Relaxed point defects in CdAlSbTe (Pmn21)

Each is one defect in a periodic cell, named by the atoms that it adds and removes. Nearby atoms may have rearranged, and its site needn't be the most stable one. Unless it was free, the lattice is the bulk crystal's, which may come from another functional.

One Te vacancy (Al12Cd12Sb12Te11, charge +2), relaxed in r2SCAN+rVV10:
47
Lattice="0 8.9657 -6.3547 0 8.9657 6.3547 13.2928 0 0" pbc="T T T"
Sb 2.211 9.894 -4.939
Sb 11.083 9.892 -4.937
Sb 6.647 9.997 -4.879
Cd 2.646 12.137 -3.471
Cd 10.647 12.133 -3.469
Al 2.276 7.883 -3.199
Al 6.645 7.91 -3.249
Al 11.017 7.88 -3.198
Cd 6.647 12.126 -3.114
Sb 0.001 7.948 -1.796
Sb 4.466 7.93 -1.72
Sb 8.825 7.929 -1.723
Te 4.431 3.326 -1.398
Te 8.867 3.321 -1.396
Te 0.001 3.357 -1.398
Te 4.409 12.303 -1.348
Te 8.885 12.302 -1.348
Al 0 1.095 -0.064
Al 4.461 9.985 -0.069
Al 8.832 9.983 -0.07
Al 8.835 1.048 -0.047
Al 4.459 1.053 -0.048
Cd 4.451 5.797 0.024
Cd 8.841 5.794 0.022
Cd 13.291 5.815 0.004
Cd 4.469 14.819 0.02
Cd 8.823 14.818 0.021
Al 0 9.559 0.235
Cd 13.291 15.219 0.283
Sb 2.273 9.994 1.467
Sb 6.647 9.995 1.451
Sb 11.019 9.99 1.467
Te 6.647 5.621 1.785
Te 2.2 5.694 1.768
Te 11.09 5.689 1.77
Te 2.257 14.576 1.769
Te 6.646 14.587 1.784
Te 11.036 14.571 1.771
Al 6.646 7.916 3.092
Al 2.272 7.939 3.18
Al 11.02 7.935 3.18
Cd 2.212 12.116 3.238
Cd 6.65 12.115 3.216
Cd 11.084 12.11 3.237
Sb 0 8.022 4.575
Sb 4.481 7.969 4.634
Sb 8.81 7.966 4.633

One Te vacancy (Al12Cd12Sb12Te11, charge -2), relaxed in r2SCAN+rVV10:
47
Lattice="0 8.9657 -6.3547 0 8.9657 6.3547 13.2928 0 0" pbc="T T T"
Sb 6.643 10.009 -4.895
Sb 11.121 10.084 -4.757
Sb 2.094 10.259 -4.662
Al 11.138 7.791 -3.366
Al 6.667 7.924 -3.212
Al 2.146 7.976 -3.239
Cd 6.717 12.166 -3.14
Cd 1.575 12.451 -2.589
Cd 11.892 11.536 -2.287
Sb 8.928 7.864 -1.754
Sb 4.408 7.996 -1.759
Sb 13.248 7.776 -1.709
Te 9.04 12.217 -1.493
Te 4.381 12.333 -1.518
Te 8.879 3.335 -1.409
Te 13.262 3.284 -1.424
Te 4.379 3.351 -1.425
Cd 0.463 14.267 -0.748
Al 13.007 10.063 -0.333
Al 8.848 9.984 -0.08
Al 4.363 10.102 -0.09
Cd 4.397 14.802 -0.065
Al 13.285 1.036 0.023
Al 8.924 1.072 0.025
Cd 4.421 5.857 -0.001
Cd 8.929 14.669 0
Al 4.308 1.141 0.091
Cd 13.231 5.715 0.13
Cd 9.001 5.795 0.138
Sb 2.015 10.132 1.229
Sb 6.6 9.994 1.416
Sb 11.022 9.895 1.473
Te 11.331 14.537 1.495
Te 6.639 14.631 1.714
Te 2.152 14.696 1.67
Te 2.247 5.713 1.789
Te 6.65 5.72 1.799
Te 11.122 5.434 2.006
Al 2.106 8.08 2.998
Cd 2.16 12.201 3.1
Cd 11.069 12.17 3.086
Al 11.089 7.834 3.153
Al 6.607 8.002 3.211
Cd 6.638 12.145 3.181
Sb 4.301 8.099 4.63
Sb 0.014 7.962 4.661
Sb 8.87 7.958 4.681

One Te vacancy (Al12Cd12Sb12Te11, charge +1, atomic moments summing to 0.3 μB), relaxed in r2SCAN+rVV10:
47
Lattice="0 8.9657 -6.3547 0 8.9657 6.3547 13.2928 0 0" pbc="T T T"
Sb 2.199 9.889 -4.917
Sb 11.095 9.888 -4.918
Sb 6.646 9.971 -4.874
Cd 2.524 12.098 -3.355
Cd 10.761 12.099 -3.362
Al 2.22 7.862 -3.183
Al 6.646 7.901 -3.209
Al 11.072 7.863 -3.182
Cd 6.643 12.118 -3.126
Sb 4.44 7.946 -1.712
Sb 8.851 7.948 -1.712
Sb -0.001 7.963 -1.721
Te 0.001 3.348 -1.411
Te 4.422 3.315 -1.391
Te 8.873 3.313 -1.39
Te 4.418 12.291 -1.338
Te 8.873 12.29 -1.341
Al 0.005 10.158 -0.197
Al 0 1.094 -0.069
Al 4.446 1.044 -0.032
Al 8.847 1.043 -0.031
Cd 4.43 5.8 0.027
Cd 8.859 5.8 0.025
Cd 13.29 5.824 0.012
Al 4.423 9.985 -0.013
Al 8.875 9.986 -0.013
Cd 4.455 14.82 0.025
Cd 8.842 14.817 0.021
Cd 0 15.167 0.282
Sb 2.165 9.962 1.398
Sb 11.135 9.964 1.396
Sb 6.649 9.973 1.455
Te 2.189 5.648 1.792
Te 6.646 5.627 1.786
Te 11.098 5.651 1.792
Te 2.256 14.549 1.79
Te 11.038 14.549 1.791
Te 6.649 14.589 1.791
Al 2.236 7.942 3.13
Al 6.646 7.915 3.125
Al 11.058 7.945 3.13
Cd 2.221 12.034 3.207
Cd 11.073 12.033 3.206
Cd 6.648 12.093 3.222
Sb 0.001 8.002 4.589
Sb 4.441 7.971 4.623
Sb 8.852 7.971 4.622

One Te vacancy (Al12Cd12Sb12Te11, charge -3, atomic moments summing to 0.4 μB), relaxed in r2SCAN+rVV10:
47
Lattice="0 8.9657 -6.3547 0 8.9657 6.3547 13.2928 0 0" pbc="T T T"
Sb 6.649 10.015 -4.906
Sb 2.125 10.209 -4.686
Sb 11.15 10.17 -4.704
Al 2.148 7.91 -3.293
Al 11.147 7.856 -3.338
Al 6.656 7.938 -3.208
Cd 6.687 12.172 -3.144
Cd 1.554 12.112 -2.333
Cd 11.844 11.777 -2.145
Sb 8.921 7.924 -1.759
Sb 4.391 7.966 -1.761
Sb 13.28 7.749 -1.713
Te 4.393 12.305 -1.495
Te 8.984 12.266 -1.491
Te 4.372 3.347 -1.426
Te 8.902 3.34 -1.419
Te 13.283 3.289 -1.428
Cd 0.134 14.164 -0.911
Al 13.173 10.118 -0.482
Al 8.89 10.03 -0.067
Al 4.385 10.07 -0.075
Al 13.286 1.037 0.027
Cd 4.346 5.854 0.047
Cd 8.913 14.722 -0.009
Cd 4.364 14.78 -0.043
Al 4.318 1.108 0.066
Al 8.967 1.087 0.054
Cd 9.002 5.831 0.091
Cd 13.274 5.708 0.154
Sb 2.057 10.063 1.267
Sb 11.141 9.946 1.383
Sb 6.633 9.99 1.421
Te 11.278 14.601 1.531
Te 2.052 14.662 1.58
Te 6.63 14.64 1.722
Te 6.655 5.718 1.769
Te 2.231 5.606 1.891
Te 11.095 5.503 1.969
Al 2.124 8.015 3.03
Al 11.114 7.913 3.107
Cd 2.166 12.205 3.059
Cd 11.098 12.178 3.062
Al 6.633 7.989 3.201
Cd 6.639 12.145 3.193
Sb 4.338 8.061 4.624
Sb 0.002 7.964 4.668
Sb 8.9 8.004 4.665

One Sb vacancy (Al12Cd12Sb11Te12, charge +3), relaxed in r2SCAN+rVV10:
47
Lattice="0 8.9657 -6.3547 0 8.9657 6.3547 13.2928 0 0" pbc="T T T"
Sb 2.3 9.948 -4.907
Sb 6.646 9.938 -4.908
Sb 10.989 9.944 -4.908
Al 2.236 7.928 -3.183
Al 6.645 7.914 -3.201
Al 11.054 7.925 -3.183
Cd 6.646 12.109 -3.241
Cd 2.325 12.081 -3.12
Cd 10.965 12.076 -3.12
Sb 13.291 7.959 -1.774
Sb 4.437 7.973 -1.709
Sb 8.852 7.971 -1.708
Te 13.291 3.353 -1.461
Te 13.291 12.242 -1.496
Te 4.497 3.371 -1.388
Te 8.795 3.373 -1.387
Te 4.502 12.283 -1.413
Te 8.79 12.283 -1.412
Al 4.482 1.114 -0.079
Al 8.808 1.114 -0.08
Al -0.001 9.979 -0.094
Cd 4.452 5.835 0.023
Cd 8.842 5.835 0.027
Cd 13.29 5.858 -0.033
Al 4.459 10.029 -0.045
Al 8.83 10.028 -0.046
Cd 4.506 14.722 -0.028
Cd 8.783 14.723 -0.028
Al 13.291 1.536 0.374
Cd 13.291 14.116 0.536
Sb 2.191 10.069 1.428
Sb 11.099 10.069 1.427
Sb 6.645 9.969 1.469
Te 2.171 5.599 1.771
Te 6.645 5.648 1.783
Te 11.12 5.597 1.775
Te 2.355 14.619 1.807
Te 6.645 14.622 1.783
Te 10.934 14.617 1.807
Al 2.728 7.904 2.766
Al 10.559 7.904 2.764
Al 6.643 7.914 3.13
Cd 6.647 12.135 3.143
Cd 2.323 12.134 3.263
Cd 10.966 12.132 3.262
Sb 4.474 7.961 4.683
Sb 8.812 7.961 4.683

One Sb vacancy (Al12Cd12Sb11Te12, charge -3), relaxed in r2SCAN+rVV10:
47
Lattice="0 8.9657 -6.3547 0 8.9657 6.3547 13.2928 0 0" pbc="T T T"
Sb 2.007 9.9 -5.1
Sb 11.281 9.898 -5.098
Sb 6.646 10.02 -4.816
Al 2.162 7.909 -3.313
Al 11.128 7.907 -3.31
Cd 2.066 12.071 -3.326
Cd 11.227 12.071 -3.326
Al 6.644 7.918 -3.151
Cd 6.648 12.13 -2.998
Sb 0 7.932 -1.694
Sb 4.362 7.921 -1.717
Sb 8.927 7.918 -1.716
Te 4.365 3.298 -1.392
Te 8.925 3.298 -1.391
Te 13.291 3.359 -1.385
Te 4.298 12.221 -1.393
Te 8.997 12.219 -1.39
Te 0.001 12.277 -1.353
Cd 13.289 15.348 -1.106
Al 4.402 1.014 0.045
Al 8.888 1.013 0.043
Al 0.001 9.991 0.021
Al 4.332 9.955 0.047
Al 8.961 9.953 0.047
Cd -0.001 5.812 0.132
Cd 4.309 5.778 0.092
Cd 8.974 5.777 0.096
Cd 4.377 14.755 0.058
Cd 8.914 14.756 0.059
Sb 6.647 9.961 1.456
Sb 2.148 9.861 1.647
Sb 11.146 9.86 1.648
Te 1.995 14.672 1.57
Te 11.296 14.672 1.57
Te 6.642 5.629 1.789
Te 6.644 14.592 1.805
Te 2.182 5.786 1.966
Te 11.106 5.784 1.964
Cd 2.126 12.253 3.082
Cd 11.163 12.253 3.082
Al 6.642 7.914 3.177
Cd 6.646 12.095 3.27
Al 1.842 8.066 3.813
Al 11.442 8.063 3.81
Sb 4.437 7.959 4.674
Sb 8.848 7.958 4.671
Al 13.291 9.589 5.449

One Sb vacancy (Al12Cd12Sb11Te12, charge +1), relaxed in r2SCAN+rVV10:
47
Lattice="0 8.9657 -6.3547 0 8.9657 6.3547 13.2928 0 0" pbc="T T T"
Sb 6.643 9.944 -4.92
Sb 2.219 9.992 -4.835
Sb 11.067 9.99 -4.833
Al 2.244 7.863 -3.228
Al 6.645 7.901 -3.198
Al 11.045 7.861 -3.229
Cd 6.646 12.073 -3.173
Cd 2.106 12.042 -2.977
Cd 11.183 12.04 -2.978
Sb 13.291 7.913 -1.762
Sb 4.429 7.916 -1.702
Sb 8.861 7.916 -1.702
Te 13.29 3.11 -1.374
Te 4.407 3.323 -1.441
Te 8.884 3.324 -1.439
Te 4.451 12.26 -1.396
Te 8.84 12.258 -1.395
Te 13.29 12.44 -1.191
Cd 13.289 5.733 -0.068
Al -0.001 10.009 -0.14
Cd 0.001 16.035 -0.121
Al 13.289 0.804 0.044
Al 4.398 1.089 -0.019
Al 8.889 1.089 -0.018
Cd 4.442 5.762 0.032
Cd 8.846 5.763 0.034
Al 4.446 9.991 -0.036
Al 8.847 9.988 -0.034
Cd 4.374 14.68 0.099
Cd 8.917 14.68 0.095
Sb 2.176 10.026 1.437
Sb 11.117 10.026 1.439
Sb 6.646 9.94 1.489
Te 2.024 14.65 1.638
Te 11.264 14.649 1.637
Te 2.162 5.556 1.806
Te 6.644 5.621 1.815
Te 11.124 5.557 1.806
Te 6.647 14.6 1.775
Al 2.687 7.872 2.816
Al 10.605 7.873 2.82
Al 6.645 7.895 3.183
Cd 6.647 12.12 3.187
Cd 2.165 12.206 3.171
Cd 11.124 12.21 3.169
Sb 4.46 7.912 4.734
Sb 8.828 7.913 4.734

One Sb vacancy (Al12Cd12Sb11Te12, charge -1), relaxed in r2SCAN+rVV10:
47
Lattice="0 8.9657 -6.3547 0 8.9657 6.3547 13.2928 0 0" pbc="T T T"
Sb 1.883 9.756 -5.183
Sb 10.997 10.071 -4.861
Sb 6.514 10.002 -4.849
Al 2.133 7.833 -3.312
Al 11.075 7.928 -3.269
Cd 1.986 11.873 -3.319
Al 6.633 7.91 -3.175
Cd 11.172 12.263 -3.125
Cd 6.566 12.085 -3.01
Sb 4.354 7.909 -1.75
Sb 8.894 7.919 -1.691
Sb 13.264 7.934 -1.706
Te 4.388 3.223 -1.448
Te 13.188 3.281 -1.397
Te 8.946 3.419 -1.375
Te 4.226 12.136 -1.392
Te 8.883 12.283 -1.37
Te 0.056 12.358 -1.303
Cd 0.725 15.566 -0.942
Al 12.79 0.734 -0.498
Al 4.299 0.942 -0.036
Al 8.753 1.139 0.033
Cd 4.512 5.72 -0.044
Al 8.903 9.991 0.007
Al 13.291 10.01 -0.007
Cd 13.247 5.808 0.112
Al 4.332 9.892 0.062
Cd 4.438 14.635 0.082
Cd 8.948 14.818 0.07
Cd 9.038 5.868 0.214
Sb 6.641 9.957 1.459
Te 11.401 14.83 1.461
Sb 11.109 10.049 1.562
Te 2.06 14.557 1.631
Te 2.292 5.465 1.715
Sb 2.11 9.748 1.654
Te 6.691 5.594 1.811
Te 6.697 14.582 1.802
Te 11.237 5.981 2.143
Cd 11.123 12.433 2.995
Al 6.708 7.899 3.143
Cd 2.107 12.088 3.167
Al 2.221 7.571 3.345
Cd 6.701 12.094 3.255
Al 11.326 8.389 3.705
Sb 4.536 7.825 4.669
Sb 8.851 8.047 4.714

One Sb vacancy (Al12Cd12Sb11Te12, charge +2, atomic moments summing to 0.3 μB), relaxed in r2SCAN+rVV10:
47
Lattice="0 8.9657 -6.3547 0 8.9657 6.3547 13.2928 0 0" pbc="T T T"
Sb 2.182 9.964 -4.962
Sb 11.097 9.973 -4.951
Sb 6.643 9.962 -4.88
Al 6.646 7.933 -3.179
Al 2.24 7.983 -3.21
Al 11.052 7.986 -3.207
Cd 2.281 12.068 -3.18
Cd 6.641 12.138 -3.2
Cd 10.999 12.076 -3.169
Sb 0.001 7.97 -1.775
Sb 4.427 7.976 -1.695
Sb 8.864 7.973 -1.694
Te 13.29 12.266 -1.478
Te 0.001 3.298 -1.387
Te 4.476 3.347 -1.367
Te 8.821 3.348 -1.372
Te 4.451 12.287 -1.421
Te 8.829 12.288 -1.415
Al 13.281 0.942 -0.144
Cd 13.284 5.831 -0.067
Al 0.002 9.993 -0.091
Al 4.439 1.094 -0.006
Al 8.846 1.098 -0.005
Cd 4.42 5.822 0.032
Cd 8.861 5.818 0.032
Al 4.453 10.038 -0.033
Al 8.842 10.036 -0.033
Cd 4.495 14.732 -0.029
Cd 8.8 14.734 -0.024
Cd 0 14.167 0.541
Sb 2.19 10.09 1.444
Sb 11.106 10.087 1.444
Sb 6.648 10.005 1.476
Te 2.148 5.635 1.791
Te 11.134 5.636 1.792
Te 6.642 5.668 1.781
Te 2.361 14.636 1.828
Te 6.646 14.636 1.79
Te 10.934 14.639 1.831
Al 2.675 7.936 2.825
Al 10.623 7.938 2.832
Al 6.649 7.937 3.128
Cd 6.647 12.161 3.185
Cd 2.262 12.151 3.296
Cd 11.038 12.152 3.292
Sb 4.487 7.981 4.691
Sb 8.807 7.983 4.694

One Sb vacancy (Al12Cd12Sb11Te12, charge -2, atomic moments summing to 0.4 μB), loosely relaxed in r2SCAN+rVV10:
47
Lattice="0 8.9657 -6.3547 0 8.9657 6.3547 13.2928 0 0" pbc="T T T"
Sb 1.941 9.841 -5.128
Sb 11.068 10.015 -4.899
Sb 6.561 10.012 -4.842
Al 2.135 7.861 -3.322
Al 11.086 7.901 -3.262
Cd 2.03 11.958 -3.28
Al 6.635 7.922 -3.163
Cd 11.193 12.201 -3.177
Cd 6.633 12.095 -2.999
Sb 4.353 7.919 -1.745
Sb 8.897 7.912 -1.689
Sb 13.278 7.955 -1.699
Te 4.369 3.253 -1.449
Te 8.922 3.34 -1.394
Te 13.227 3.35 -1.399
Te 4.284 12.18 -1.389
Te 8.942 12.235 -1.336
Te 0.033 12.372 -1.299
Cd 0.298 15.629 -1.225
Al 12.942 0.79 -0.527
Al 4.332 0.98 -0.014
Al 8.8 1.067 0.034
Cd 4.472 5.738 -0.015
Al 4.343 9.923 0.048
Al 0.002 10.023 0.007
Cd 9.011 5.795 0.141
Cd 13.259 5.823 0.104
Al 8.959 9.945 0.066
Cd 4.378 14.689 0.09
Cd 8.91 14.78 0.083
Sb 6.65 9.943 1.457
Te 11.325 14.75 1.533
Sb 2.142 9.812 1.642
Te 1.961 14.635 1.551
Sb 11.165 9.915 1.658
Te 2.283 5.563 1.763
Te 6.686 5.601 1.808
Te 6.649 14.589 1.814
Te 11.163 5.859 2.021
Cd 11.116 12.337 3.032
Cd 2.101 12.2 3.096
Al 6.714 7.9 3.164
Cd 6.669 12.085 3.247
Al 2.176 7.698 3.428
Al 11.446 8.163 3.835
Sb 4.535 7.872 4.677
Sb 8.881 7.987 4.702

One Sb vacancy (Al12Cd12Sb11Te12, charge -4, atomic moments summing to 0.4 μB), relaxed in r2SCAN+rVV10:
47
Lattice="0 8.9657 -6.3547 0 8.9657 6.3547 13.2928 0 0" pbc="T T T"
Sb 2.037 9.913 -5.034
Sb 11.252 9.913 -5.035
Sb 6.645 9.983 -4.873
Al 2.176 7.91 -3.277
Al 11.113 7.91 -3.277
Cd 2.095 12.099 -3.298
Cd 11.199 12.1 -3.3
Al 6.644 7.918 -3.167
Cd 6.648 12.135 -3.098
Sb 4.385 7.93 -1.702
Sb 8.904 7.931 -1.702
Sb 13.291 7.943 -1.686
Te 4.38 3.293 -1.386
Te 8.909 3.293 -1.384
Te 13.29 3.262 -1.367
Te 4.347 12.248 -1.408
Te 8.948 12.247 -1.408
Te 0 12.343 -1.368
Cd 13.289 15.404 -0.784
Al 4.376 0.97 0.007
Al 8.914 0.969 0.007
Al 4.344 9.986 0.039
Al 8.946 9.986 0.04
Al -0.001 10.053 -0.024
Cd 4.354 14.823 0.012
Cd 8.935 14.822 0.013
Cd -0.001 5.743 0.052
Cd 4.313 5.78 0.103
Cd 8.976 5.781 0.103
Sb 6.645 9.943 1.472
Sb 2.144 9.861 1.585
Sb 11.147 9.86 1.584
Te 2.046 14.642 1.649
Te 11.243 14.642 1.651
Te 6.644 5.673 1.795
Te 6.644 14.612 1.763
Te 2.152 5.766 1.916
Te 11.137 5.766 1.915
Cd 2.129 12.185 3.114
Cd 11.157 12.184 3.114
Cd 6.645 12.111 3.238
Al 6.644 7.935 3.285
Al 1.524 8.056 3.734
Al 11.764 8.055 3.733
Sb 4.274 7.973 4.57
Sb 9.014 7.972 4.57
Al -0.001 9.457 5.621

One Al vacancy (Al11Cd12Sb12Te12, charge -3), loosely relaxed in r2SCAN+rVV10:
47
Lattice="0 8.9657 -6.3547 0 8.9657 6.3547 13.2928 0 0" pbc="T T T"
Sb 1.929 9.94 -5.06
Sb 11.362 9.943 -5.061
Sb 6.646 9.962 -4.925
Al 2.208 8.034 -3.265
Al 11.081 8.037 -3.265
Al 6.645 7.944 -3.189
Cd 2.205 11.966 -3.231
Cd 11.08 11.97 -3.233
Cd 6.644 12.096 -3.159
Sb 4.411 7.945 -1.709
Sb 8.878 7.948 -1.708
Sb 13.291 7.979 -1.715
Te 4.394 3.28 -1.395
Te 8.892 3.282 -1.396
Te 4.409 12.282 -1.401
Te 8.88 12.285 -1.402
Te 13.289 12.313 -1.403
Te 13.291 3.182 -1.305
Cd 0 5.703 -0.148
Cd 13.291 14.901 -0.114
Cd 4.384 5.77 0.025
Cd 8.906 5.773 0.023
Al 4.412 10.006 -0.019
Al 8.88 10.01 -0.018
Al 13.291 10.037 -0.039
Cd 4.386 14.802 0.02
Cd 8.902 14.804 0.02
Al 4.3 1.02 0.09
Al 8.99 1.023 0.09
Sb 2.208 9.98 1.485
Sb 6.646 9.976 1.472
Sb 11.082 9.983 1.487
Te 2.168 5.604 1.766
Te 11.12 5.607 1.765
Te 6.645 5.657 1.782
Te 2.179 14.643 1.779
Te 6.644 14.616 1.779
Te 11.109 14.646 1.779
Al 2.09 7.875 3.159
Al 6.644 7.928 3.199
Al 11.2 7.877 3.16
Cd 6.643 12.119 3.246
Cd 2.077 12.164 3.229
Cd 11.21 12.169 3.23
Sb 4.381 7.987 4.628
Sb 8.908 7.99 4.628
Sb -0.001 8.229 4.739

One Al vacancy (Al11Cd12Sb12Te12, charge -2, atomic moments summing to 0.5 μB), relaxed in r2SCAN+rVV10:
47
Lattice="0 8.9657 -6.3547 0 8.9657 6.3547 13.2928 0 0" pbc="T T T"
Sb 1.982 9.884 -5.126
Sb 11.309 9.885 -5.124
Sb 6.645 9.969 -4.884
Al 2.207 7.999 -3.287
Al 11.079 8.001 -3.286
Cd 2.163 11.994 -3.329
Cd 11.123 11.992 -3.326
Al 6.644 7.926 -3.18
Cd 6.644 12.113 -3.137
Sb 4.397 7.946 -1.715
Sb 8.89 7.945 -1.714
Sb 13.29 7.99 -1.745
Te 4.358 12.262 -1.454
Te 8.928 12.265 -1.453
Te 4.411 3.299 -1.378
Te 8.88 3.301 -1.376
Te 13.291 12.283 -1.447
Te 13.291 3.202 -1.247
Cd 13.289 5.747 -0.14
Cd 4.367 5.789 0.046
Cd 8.924 5.791 0.049
Al 4.403 10.011 -0.029
Al 8.885 10.012 -0.03
Al 13.291 10.025 -0.039
Cd 4.396 14.757 0.001
Cd 8.893 14.76 0.002
Cd 13.29 14.781 -0.026
Al 4.364 1.031 0.068
Al 8.927 1.033 0.07
Sb 2.201 10.021 1.493
Sb 6.645 9.999 1.451
Sb 11.088 10.021 1.493
Te 6.645 5.648 1.77
Te 2.14 5.686 1.812
Te 11.149 5.687 1.816
Te 2.205 14.608 1.786
Te 6.644 14.61 1.768
Te 11.083 14.609 1.788
Al 6.645 7.93 3.144
Al 2.175 7.969 3.208
Al 11.115 7.971 3.21
Cd 6.646 12.13 3.243
Cd 2.078 12.167 3.285
Cd 11.21 12.167 3.285
Sb 4.44 7.981 4.652
Sb 8.849 7.982 4.652
Sb 0.001 8.111 4.803

One interstitial Te atom (Al12Cd12Sb12Te13, charge -2), loosely relaxed in r2SCAN+rVV10:
49
Lattice="0 8.9657 -6.3547 0 8.9657 6.3547 13.2928 0 0" pbc="T T T"
Sb 11.11 9.316 -4.953
Sb 6.686 9.979 -4.877
Sb 2.279 10.031 -4.788
Al 2.185 7.851 -3.255
Al 6.707 7.89 -3.219
Cd 6.745 12.14 -3.174
Al 11.209 7.59 -3.068
Cd 11.026 11.403 -3.101
Cd 2.283 12.185 -3.07
Te 8.25 3.333 -1.938
Sb 4.423 7.883 -1.812
Sb 8.925 7.84 -1.671
Sb 0.094 7.832 -1.584
Te 4.332 3.321 -1.457
Te 13.236 12.268 -1.506
Te 4.511 12.297 -1.371
Te 8.917 12.304 -1.378
Te 13.13 3.339 -1.334
Al 4.369 9.946 -0.151
Al 8.835 1.386 -0.084
Al 0.011 10.035 -0.078
Al 8.873 10.001 -0.09
Cd 13.174 14.835 -0.131
Cd 4.322 14.857 -0.05
Al 4.45 1.097 0.009
Cd 4.537 5.786 -0.009
Cd 8.987 14.915 -0.04
Al 0.04 1.113 0.164
Cd 13.199 5.785 0.289
Cd 9.137 6.021 0.41
Te 10.079 3.479 0.828
Sb 6.578 9.801 1.268
Sb 2.213 10.03 1.42
Sb 11.092 10.11 1.383
Te 6.611 14.709 1.572
Te 2.112 14.57 1.69
Te 2.338 5.659 1.796
Te 6.675 5.695 1.845
Te 11.111 14.392 1.777
Te 11.384 5.992 2.397
Cd 6.195 12.102 2.661
Al 2.247 7.973 3.096
Al 6.688 7.971 3.184
Al 11.194 8.333 3.292
Cd 2.007 12.121 3.259
Cd 10.777 12.051 3.328
Sb 4.432 8.059 4.618
Sb 0.149 8.181 4.715
Sb 8.9 8.196 4.676

One interstitial Te atom (Al12Cd12Sb12Te13, charge -1, atomic moments summing to 0.5 μB), loosely relaxed in r2SCAN+rVV10:
49
Lattice="0 8.9657 -6.3547 0 8.9657 6.3547 13.2928 0 0" pbc="T T T"
Sb 11.128 9.221 -5.122
Sb 6.636 9.995 -4.882
Sb 2.266 10.018 -4.827
Al 2.208 7.885 -3.24
Al 6.703 7.922 -3.222
Cd 6.737 12.144 -3.158
Cd 2.278 12.166 -3.1
Al 11.188 7.751 -2.98
Cd 11.054 11.165 -2.919
Te 8.37 3.474 -1.828
Sb 4.442 7.925 -1.782
Sb 0.119 7.897 -1.571
Sb 8.887 7.911 -1.639
Te 13.243 12.278 -1.502
Te 4.339 3.339 -1.432
Te 4.495 12.311 -1.382
Te 8.913 12.312 -1.359
Te 13.167 3.347 -1.332
Al 8.727 1.35 -0.142
Al 4.393 9.988 -0.117
Cd 13.186 14.826 -0.076
Al 4.432 1.083 -0.025
Cd 4.502 5.813 -0.002
Al 8.848 10.042 -0.017
Al 0.035 10.073 -0.032
Cd 4.324 14.848 -0.041
Cd 8.988 14.92 -0.016
Al 0.082 1.068 0.052
Cd 9.024 5.786 0.169
Cd 13.217 5.803 0.24
Te 10.179 3.185 0.997
Sb 6.579 9.89 1.36
Sb 2.235 10.043 1.448
Sb 11.096 10.154 1.413
Te 6.617 14.735 1.588
Te 2.129 14.594 1.718
Te 2.307 5.648 1.783
Te 6.677 5.666 1.798
Te 11.108 14.518 1.842
Te 11.194 5.988 2.146
Cd 6.245 12.191 2.784
Al 6.678 7.942 3.149
Al 2.264 7.954 3.077
Al 11.164 8.281 3.228
Cd 2.046 12.145 3.256
Cd 10.865 12.127 3.314
Sb 4.438 8.027 4.606
Sb 0.126 8.086 4.637
Sb 8.884 8.163 4.635

One interstitial Sb atom (Al12Cd12Sb13Te12, charge +1), loosely relaxed in r2SCAN+rVV10:
49
Lattice="0 8.9657 -6.3547 0 8.9657 6.3547 13.2928 0 0" pbc="T T T"
Sb 11.016 9.831 -5.246
Sb 2.17 9.959 -5.035
Sb 6.597 9.989 -5.009
Al 2.254 7.986 -3.282
Al 6.582 7.973 -3.296
Cd 6.646 12.108 -3.262
Al 11.036 8.025 -3.25
Cd 2.108 12.082 -3.249
Sb 0.01 8.132 -1.865
Sb 4.42 8.002 -1.763
Sb 8.796 8.075 -1.82
Cd 11.17 12.191 -1.834
Te 0.013 3.333 -1.556
Te 8.833 3.335 -1.561
Te 4.397 3.322 -1.496
Te 4.421 12.271 -1.503
Te 8.568 12.337 -1.166
Te 0.508 12.354 -0.876
Al 0.012 0.991 -0.285
Al 8.726 1.072 -0.237
Cd 8.628 5.831 -0.241
Cd 0.061 5.926 -0.238
Al 4.39 1.059 -0.147
Cd 4.404 5.8 -0.102
Al 4.417 10.033 -0.092
Al 8.769 9.974 0.024
Cd 4.386 14.689 0.01
Al 0.07 9.936 0.063
Cd 8.781 14.917 0.103
Cd 13.287 15 0.155
Te 10.973 5.78 1.377
Sb 11.056 9.917 1.41
Sb 2.289 9.85 1.485
Sb 6.565 9.912 1.467
Te 2.186 5.581 1.628
Te 6.597 5.606 1.681
Te 6.576 14.631 1.789
Te 2.228 14.651 1.821
Te 11.031 14.68 1.785
Sb 12.178 3.259 2.031
Al 2.312 7.771 3.081
Al 6.579 7.839 3.095
Al 11.065 7.861 3.099
Cd 2.212 12.081 3.079
Cd 6.585 12.107 3.109
Cd 11.088 12.11 3.094
Sb 0.049 7.858 4.469
Sb 8.82 7.913 4.535
Sb 4.436 7.869 4.653

One interstitial Sb atom (Al12Cd12Sb13Te12, charge -1), loosely relaxed in r2SCAN+rVV10:
49
Lattice="0 8.9657 -6.3547 0 8.9657 6.3547 13.2928 0 0" pbc="T T T"
Sb 6.687 8.574 -5.379
Sb 2.298 10.032 -4.901
Sb 11.097 10.022 -4.903
Al 2.272 7.987 -3.208
Al 11.12 7.98 -3.208
Cd 2.286 12.165 -3.162
Cd 11.082 12.159 -3.168
Al 6.694 7.658 -2.986
Cd 6.671 12.197 -2.619
Sb 0.048 8.015 -1.738
Sb 4.436 7.98 -1.638
Sb 8.951 7.977 -1.64
Te 4.32 3.392 -1.519
Te 9.075 3.381 -1.522
Te 0.052 3.361 -1.446
Te 0.035 12.363 -1.438
Te 4.318 12.425 -1.205
Te 9.044 12.418 -1.22
Al 0.042 10.087 -0.101
Cd 0.046 14.874 -0.055
Al 0.051 1.107 -0.043
Al 8.843 1.147 0.002
Al 4.556 1.168 0.009
Cd 0.044 5.838 -0.041
Al 4.453 10.069 0
Al 8.925 10.069 -0.003
Cd 4.518 5.79 0.072
Cd 8.859 5.786 0.062
Cd 4.598 15.039 0.129
Cd 8.793 15.024 0.125
Sb 6.705 2.428 1.164
Sb 2.208 10.017 1.413
Sb 6.69 9.991 1.43
Sb 11.17 10.016 1.41
Te 2.229 5.658 1.745
Te 11.148 5.653 1.74
Te 2.247 14.737 1.714
Te 11.139 14.73 1.714
Te 6.69 5.724 1.901
Te 6.696 14.315 1.962
Cd 2.201 12.229 3.044
Cd 11.199 12.223 3.047
Al 11.151 7.95 3.052
Al 2.229 7.956 3.057
Al 6.686 8.008 3.159
Cd 6.697 11.908 3.396
Sb 0.043 8.045 4.581
Sb 4.399 8.091 4.563
Sb 8.979 8.077 4.559
